Relaxed surfaces of Lu4Ti3O12 (P1)

Miller indices refer to the conventional cell with roughly a = 6.0 Å, b = 6.1 Å, c = 6.5 Å, alpha = 101.9°, beta = 97.0°, gamma = 99.7°. A slab's termination, or an adsorbate's site, needn't be the most stable one. Unless it was free, the lattice is the bulk crystal's, which may come from another functional.

A (01-2) slab (16 Lu, 48 O and 12 Ti atoms), relaxed in r2SCAN with the first 35 atoms held:
76
Lattice="5.9528 0 0 2.8566 12.2976 0 0 0 26.495" pbc="T T F"
O 3.824 3.253 10.836
O 4.118 10.42 11.043
O 4.005 7.248 11.223
Lu 0 0 11.456
Ti 5.883 3.226 11.455
Lu 2.492 8.84 11.613
O 6.209 8.899 11.676
Lu 3.11 5.192 11.84
O 5.351 5.105 11.898
Ti 5.731 6.99 11.996
Lu 2.867 1.773 12.069
Ti 5.721 10.705 12.059
O 1.644 6.786 12.279
O 1.529 3.61 12.433
O 5.139 1.838 12.52
O 7.693 10.827 12.582
O 1.778 0.011 12.745
O 5.416 7.069 13.849
O 2.886 8.869 13.75
O 5.647 10.342 13.901
O 3.085 5.211 14.108
O 2.972 2.039 14.288
Lu 1.823 7.089 14.521
Ti 7.707 10.315 14.52
Lu 1.459 3.631 14.678
O 5.176 3.69 14.741
Lu 4.934 12.281 14.905
O 7.174 12.194 14.963
Ti 4.698 1.781 15.061
Ti 4.688 5.496 15.124
Lu 4.691 8.862 15.134
O 0.611 1.577 15.344
O 3.353 10.699 15.498
O 6.66 5.618 15.647
O 6.962 8.927 15.585
O 1.738 7.089 7.656
O 5.01 8.521 7.949
O 2.167 3.339 8.033
O 4.654 5.049 7.992
O 2.189 0.113 8.234
O 4.452 1.79 8.502
Lu 6.883 5.184 8.479
Lu 0.734 1.723 8.646
Ti 6.768 8.292 8.657
Lu 4.222 10.384 8.832
Ti 3.799 3.659 8.893
Lu 3.831 6.973 8.915
O 6.425 10.365 8.961
Ti 6.712 12.226 9.025
O 8.623 11.961 9.227
O 2.569 8.806 9.432
O 5.971 3.632 9.654
O 2.7 5.269 9.727
O 6.15 6.93 9.764
O 1.112 1.684 10.72
O 6.461 12.276 10.898
O 3.57 7.159 15.848
O 4.39 1.946 16.909
O 1.901 3.61 16.869
O 4.587 5.166 16.955
O 2.05 0.024 17.175
O 4.825 9.19 17.367
Ti 6.724 8.891 17.537
Ti 6.756 5.15 17.64
Lu 0.82 1.864 17.671
Lu 3.256 10.75 17.692
O 6.971 10.747 17.749
Lu 3.898 7.113 17.902
Ti 3.757 0.476 17.997
O 6.137 7.06 18.017
Lu 3.652 3.697 18.181
O 2.443 8.709 18.285
O 2.426 5.518 18.547
O 5.552 0.323 18.601
O 5.913 3.79 18.604
O 2.855 1.725 18.963

A (111) slab (16 Lu, 48 O and 12 Ti atoms), relaxed in r2SCAN with the first 32 atoms held:
76
Lattice="9.2375 0 0 4.1255 8.3399 0 0 0 26.6207" pbc="T T F"
O 7.031 0.91 11.252
O 4.327 2.892 11.349
O 8.288 7.994 11.345
Ti 3.291 1.298 11.608
Lu 6.636 3.001 11.693
Lu 10.255 7.221 11.745
Ti 9.859 3.736 11.78
Lu 9.095 0.583 11.978
Lu 3.566 4.919 12.024
Ti 6.951 6.541 12.198
O 6.029 8.317 12.323
O 5.85 4.988 12.385
O 12.297 6.992 12.472
O 8.65 5.833 12.674
O 8.657 2.661 12.781
O 1.939 3.888 13.176
O 3.813 1.333 13.445
O 6.26 2.61 13.856
O 10.291 7.966 13.944
O 6.655 6.664 14.164
O 9.062 0.307 14.261
O 3.786 5.408 14.258
Ti 12.152 7.052 14.521
Lu 2.134 0.415 14.605
Ti 5.357 1.151 14.692
Lu 5.753 4.636 14.658
Lu 8.301 2.333 14.937
Lu 8.718 6.337 14.891
Ti 2.449 3.956 15.111
O 10.765 5.732 15.236
O 1.348 2.402 15.297
O 7.795 4.407 15.384
O 3.593 6.371 7.658
O 6.098 7.806 8.103
O 8.505 2.329 8.218
O 5.99 4.689 8.183
O 2.307 3.439 8.312
O 8.831 5.4 8.391
Ti 5.06 6.29 8.63
Lu 11.156 5.491 8.725
Lu 1.35 1.533 8.781
Ti 7.756 3.947 8.752
Lu 4.308 3.25 9.135
Lu 7.957 7.432 9.159
O 10.374 7.715 9.224
Ti 7.338 0.868 9.379
O 6.322 2.472 9.438
O 3.42 1.235 9.56
O 9.042 0.246 9.787
O 3.927 5.256 9.905
O 6.549 6.399 10.342
O 8.289 3.861 10.551
O 10.718 5.23 10.915
O 1.436 2.235 11.026
O 4.136 3.227 15.599
O 4.209 0.024 15.74
O 6.688 1.357 16.069
O 12.533 7.224 16.331
O 1.743 0.045 16.741
O 5.846 5.099 16.876
O 2.159 4.091 17.094
O 8.566 2.841 17.189
Ti 7.527 4.442 17.279
O 8.646 5.909 17.435
Lu 1.33 2.035 17.518
Lu 11.044 6.225 17.478
Lu 4.281 3.766 17.802
Ti 7.167 1.353 17.899
Lu 7.863 8.158 17.908
Ti 4.743 7.324 18.013
O 10.201 8.253 18.247
O 3.336 1.87 18.314
O 6.378 2.97 18.385
O 8.913 0.613 18.458
O 3.667 5.834 18.535
O 6.202 7.259 18.991

A (1-20) slab (16 Lu, 48 O and 12 Ti atoms), relaxed in r2SCAN with the first 33 atoms held:
76
Lattice="6.4603 0 0 2.7213 12.1376 0 0 0 25.9579" pbc="T T F"
O 2.925 9.035 10.783
O 2.778 4.961 10.92
O 5.538 10.453 11.074
O 2.805 12.125 11.072
Ti 4.668 8.796 11.45
Lu 2.168 0.4 11.528
Ti 5.531 1.655 11.471
Lu 7.734 10.5 11.5
Ti 1.535 3.67 11.607
Lu 4.932 5.02 11.628
Lu 1.994 6.969 11.723
O 4.231 7.063 12.091
O 4.295 0.418 12.248
O 7.011 5.379 12.183
O 0.763 1.997 12.491
O 7.009 8.542 12.504
O 4.628 3.028 12.615
O 4.358 9.337 13.343
O 2.198 3.866 13.644
O 8.356 10.45 13.559
O 4.772 11.93 13.782
O 4.811 5.284 13.935
O 2.077 6.956 13.933
Ti 3.94 3.627 14.311
Ti 7.525 8.624 14.333
Lu 7.006 5.331 14.362
Lu 4.161 7.369 14.389
Ti 3.529 10.639 14.468
Lu 6.926 11.988 14.489
Lu 1.266 1.8 14.584
O 6.283 0.21 15.044
O 3.504 1.894 14.952
O 6.289 7.387 15.109
O 6.994 8.429 7.772
O 3.274 7.457 7.905
O 7.198 5.262 7.986
O 0.935 2.072 8.131
O 3.614 3.421 8.07
O 3.563 10.149 8.162
Lu 5.805 3.584 8.593
Ti 2.361 8.782 8.637
Lu 2.86 5.502 8.708
Ti 6.416 6.859 8.704
Ti 2.638 1.967 8.769
Lu 5.688 10.043 8.819
Lu 2.795 12.108 8.911
O 2.394 0.12 9.075
O 7.713 10.589 9.233
O 5.017 5.551 9.331
O 5.028 1.567 9.617
O 7.937 7.065 9.673
O 5.448 8.159 9.848
O 2.437 2.367 10.522
O 6.404 3.483 10.623
O 6.349 3.396 15.343
O 2.705 8.898 15.331
O 6.622 9.982 15.39
O 3.607 4.204 16.053
O 1.224 5.453 16.328
O 4.101 10.75 16.371
O 4.089 6.833 16.639
O 1.416 1.698 16.822
O 3.979 0.086 16.874
Lu 6.299 0.193 17.164
Lu 3.44 2.354 17.166
Ti 6.406 10.379 17.153
Ti 6.728 3.528 17.275
Ti 2.709 5.543 17.312
Lu 6.26 6.855 17.345
Lu 3.293 8.79 17.387
O 5.537 2.175 17.829
O 8.122 10.261 17.813
O 5.478 8.937 17.928
O 5.802 4.882 18.004
O 1.945 7.11 18.092
O 2.145 3.937 18.171

A (100) slab (8 Lu, 24 O and 6 Ti atoms), relaxed in r2SCAN with the first 16 atoms held:
38
Lattice="6.1313 0 0 -1.3339 6.3211 0 0 0 26.3221" pbc="T T F"
O 2.976 1.469 11.157
Lu 2.111 3.53 11.24
O 0.075 3.737 11.905
Ti 4.965 5.145 11.998
O 2.869 5.379 12.423
Ti 3.291 0.647 12.851
O 4.908 1.691 12.913
O 0.095 6.258 12.903
O 1.898 2.745 13.409
Ti 0.061 2.884 13.879
O 4.791 4.318 13.859
O 3.292 0.2 14.696
Lu 2.791 4.41 14.676
Lu -0.263 5.981 15.094
O -0.046 1.599 15.293
O 0.714 4.058 15.351
O 2.557 4.289 7.455
O -0.235 5.444 8.012
Ti 1.066 4.158 8.326
O 4.243 1.042 8.841
Lu 3.842 5.448 8.826
Lu 2.154 0.712 9.307
O 0.932 2.574 9.363
O 1.702 5.095 9.777
O 4.125 3.972 10.473
O 0.207 0.12 10.578
Lu 5.129 2.016 10.606
O 3.087 2.927 16.202
O 3.984 5.444 16.336
Lu 4.174 1.127 16.485
Lu 1.081 2.616 17.028
O 1.985 0.502 17.052
O 5.137 2.686 17.726
Ti 3.947 4.179 17.754
O 2.049 4.298 18.231
Ti 0.718 5.715 18.635
O 5.025 5.165 18.79
O 2.601 0.497 19.708
